Relaxed structures: La0.5Y0.5InO3/SrSnO3 on Sr0.5Pb0.5SnO3(001)

Each layer is strained to the substrate's lattice, and an alloy is one ordered cell. In a superlattice, the layers' middles were held while the interfaces relaxed.

A superlattice of the two layers (In11La5O72Sn13Sr13Y6), relaxed in r2SCAN:
120
Lattice="5.741 0 0 0 5.741 0 0 0 48.7867" pbc="T T T"
Sn 2.811 2.894 0.035
In 0.025 5.737 0.017
O 4.037 1.299 0.524
O 4.538 4 0.526
Y 5.638 2.55 1.996
O 2.127 3.089 2.044
La 2.904 5.495 2.047
O 0.582 0.361 2.085
O 4.657 3.968 3.48
O 4.006 1.154 3.589
In 5.729 0.001 4.117
In 2.904 2.888 4.113
O 1.756 4.61 4.598
O 1.118 1.784 4.685
La 2.804 0.307 6.151
O 3.698 2.623 6.158
Y 0.132 3.176 6.155
O 5.101 5.348 6.153
O 1.098 1.776 7.621
O 1.734 4.593 7.68
In 0 0 8.203
In 2.87 2.87 8.203
O 4.007 1.148 8.727
O 4.643 3.965 8.786
O 0.642 0.387 10.254
Y 5.621 2.56 10.254
O 2.056 3.122 10.254
La 2.933 5.442 10.254
O 4.643 3.965 11.723
O 4.007 1.148 11.782
In 0 0 12.305
In 2.87 2.87 12.305
O 1.734 4.593 12.829
O 1.098 1.776 12.887
La 2.808 0.299 14.356
O 3.685 2.619 14.356
Y 0.12 3.181 14.356
O 5.099 5.354 14.356
O 1.103 1.767 15.809
O 1.719 4.587 15.878
In 5.734 0.007 16.415
In 2.862 2.873 16.417
O 3.991 1.144 16.939
O 4.626 3.976 17.046
O 0.631 0.403 18.462
Y 5.603 2.576 18.525
O 2.041 3.131 18.459
La 2.922 5.451 18.48
O 3.996 1.177 20.004
O 4.609 3.979 20.028
In 5.74 0.025 20.515
In 2.814 2.865 20.522
O 1.639 4.539 21.042
O 1.018 1.821 21.057
Sr 2.808 0.249 22.546
Y 0.102 3.227 22.496
O 3.588 2.74 22.615
O 5.214 5.443 22.614
O 1.147 1.722 24.128
O 1.567 4.448 24.167
Sn 2.904 2.885 24.549
Sn 5.695 0.029 24.559
O 4.06 1.224 24.948
O 4.488 4.13 24.97
O 0.436 0.116 26.562
Sr 5.708 2.715 26.594
O 2.446 2.951 26.572
Sr 2.914 5.562 26.632
O 4.137 1.261 28.318
O 4.487 4.134 28.313
Sn 0.009 0.002 28.598
Sn 2.87 2.865 28.597
O 1.264 1.608 28.904
O 1.618 4.483 28.888
Sr 2.842 0.149 30.633
O 3.261 2.796 30.621
Sr 0.032 3.022 30.629
O 5.355 5.661 30.621
O 1.255 1.614 32.358
O 1.615 4.484 32.358
Sn 0 0 32.647
Sn 2.87 2.87 32.647
O 4.126 1.257 32.936
O 4.486 4.127 32.936
O 0.392 0.079 34.664
Sr 5.709 2.72 34.664
O 2.479 2.949 34.664
Sr 2.902 5.59 34.664
O 4.126 1.257 36.393
O 4.486 4.127 36.393
Sn 0 0 36.682
Sn 2.87 2.87 36.682
O 1.255 1.614 36.971
O 1.615 4.484 36.971
Sr 2.839 0.151 38.699
O 3.262 2.792 38.699
Sr 0.032 3.021 38.699
O 5.349 5.662 38.699
O 1.253 1.612 40.421
O 1.609 4.484 40.422
Sn 5.737 0.002 40.718
Sn 2.864 2.872 40.718
O 4.121 1.259 41
O 4.48 4.13 41
O 0.386 0.086 42.735
Sr 5.699 2.722 42.73
O 2.462 2.953 42.731
Sr 2.893 5.594 42.727
O 4.116 1.277 44.442
O 4.464 4.138 44.431
Sn 5.722 0.009 44.753
Sn 2.862 2.883 44.754
O 1.245 1.624 45.044
O 1.607 4.491 45.038
Sr 2.831 0.199 46.713
Sr 0.01 3.06 46.738
O 5.297 5.631 46.741
O 3.276 2.772 46.793
O 1.111 1.836 48.542
O 1.844 4.661 48.533
